Relaxed structures: Cmc21 MoP2(010) on Cmcm NbB(010)

2 cells of MoP2(010) on 3 of NbB(010), with [100] along [001]; the film is strained by +0.3% and −1.0% in the plane and +0.2% along its normal. The learned potential PET-MAD placed the film on the substrate, for up to three pairs of terminations. DFT then relaxed up to 6 Å on each side of the interface, with the rest of the substrate held and the rest of the film rigid, and the same atoms of each slab alone.

The interface (18 B, 12 Mo, 18 Nb and 24 P atoms), relaxed in r2SCAN+rVV10:
72
Lattice="3.1642 0 0 0 9.8767 0 0 0 43.2" pbc="T T F"
Nb 0.788 3.291 7.379
Nb 0.788 6.583 7.379
Nb 0.788 9.876 7.379
B 2.37 1.641 8.116
B 2.37 4.934 8.116
B 2.37 8.226 8.116
B 0.789 1.645 9.101
B 0.789 4.937 9.101
B 0.789 8.229 9.101
Nb 2.374 3.29 9.86
Nb 2.374 6.582 9.86
Nb 2.374 9.874 9.86
Nb 0.791 1.647 11.677
Nb 0.791 4.939 11.677
Nb 0.791 8.231 11.677
B 2.373 0 12.431
B 2.373 3.292 12.431
B 2.373 6.584 12.431
B 0.791 0 13.457
B 0.791 3.292 13.457
B 0.791 6.585 13.457
Nb 2.373 1.635 14.207
Nb 2.373 4.935 14.18
Nb 2.373 8.24 14.21
Nb 0.791 3.272 16.026
Nb 0.791 6.595 16.011
Nb 0.791 0.011 16.129
B 2.373 4.92 16.724
B 2.373 8.229 16.807
B 2.373 1.645 16.873
B 0.791 4.95 17.652
B 0.791 8.224 17.734
B 0.791 1.658 17.808
Nb 2.373 6.526 18.528
Nb 2.374 3.317 18.578
Nb 2.374 0.069 18.881
P 0.792 8.083 19.742
P 0.792 4.004 20.337
P 0.792 0.678 21.393
Mo 2.374 2.533 21.505
Mo 2.374 7.537 21.465
P 0.792 5.703 21.621
P 0.792 3.164 23.252
P 0.792 8.158 23.266
Mo 2.374 0.125 23.377
Mo 2.374 5.057 23.463
P 0.792 1.571 24.666
P 0.792 6.54 24.684
P 2.374 4.087 25.753
P 2.374 9.025 25.753
Mo 0.791 2.611 26.966
Mo 0.791 7.549 26.966
P 2.373 0.731 27.223
P 2.373 5.669 27.223
P 2.373 3.199 28.79
P 2.373 8.137 28.79
Mo 0.791 0.138 29.048
Mo 0.791 5.076 29.048
P 2.374 1.617 30.259
P 2.374 6.556 30.259
P 0.789 4.065 31.336
P 0.789 9.003 31.336
Mo 2.373 2.605 32.555
Mo 2.373 7.543 32.555
P 0.792 0.71 32.784
P 0.792 5.648 32.784
Mo 2.374 0.15 34.521
P 0.792 3.177 34.47
Mo 2.374 5.088 34.521
P 0.792 8.116 34.47
P 0.79 1.516 35.888
P 0.79 6.454 35.888

The strained slab of Cmc21 MoP2(010) alone (12 Mo and 24 P atoms), relaxed in r2SCAN+rVV10:
36
Lattice="3.1642 0 0 0 9.8767 0 0 0 28.8" pbc="T T F"
P 0.788 3.892 6.526
P 0.788 8.83 6.526
Mo 2.371 2.514 7.826
Mo 2.371 7.452 7.826
P 0.789 0.582 7.988
P 0.789 5.521 7.989
P 0.789 3.047 9.615
P 0.789 7.985 9.615
Mo 2.371 0 9.829
Mo 2.371 4.938 9.829
P 0.789 1.478 11.069
P 0.789 6.416 11.069
P 2.372 3.96 12.146
P 2.372 8.898 12.146
Mo 0.789 2.484 13.358
Mo 0.789 7.422 13.358
P 2.371 0.604 13.616
P 2.371 5.542 13.616
P 2.371 3.072 15.183
P 2.371 8.01 15.183
Mo 0.788 0.011 15.44
Mo 0.788 4.949 15.44
P 2.372 1.49 16.651
P 2.372 6.429 16.651
P 0.787 3.938 17.728
P 0.787 8.876 17.728
Mo 2.371 2.478 18.947
Mo 2.371 7.417 18.947
P 0.79 0.583 19.176
P 0.79 5.521 19.176
Mo 2.372 0.023 20.914
P 0.789 3.05 20.862
Mo 2.372 4.961 20.914
P 0.789 7.989 20.862
P 0.788 1.389 22.281
P 0.788 6.327 22.281
